Relaxed structures from a DFT study of gaseous AgI; name: silver monoiodide

They can include metastable forms and fragments. An ion may have rearranged or come apart. Learned potentials proposed many of the starting structures.

The neutral form of AgI (1 Ag and 1 I atoms, singlet), relaxed in ωB97X-D3(BJ):
2
pbc="F F F"
Ag -0.042 -0.475 -1.18
I 0.042 0.475 1.18

The cation of AgI (1 Ag and 1 I atoms, charge +1, doublet), relaxed in ωB97X-D3(BJ):
2
pbc="F F F"
Ag -0.069 -0.477 -1.236
I 0.069 0.477 1.236

The anion of AgI (1 Ag and 1 I atoms, charge -1, doublet), relaxed in ωB97X-D3(BJ):
2
pbc="F F F"
Ag -0.07 -0.488 -1.263
I 0.07 0.488 1.263
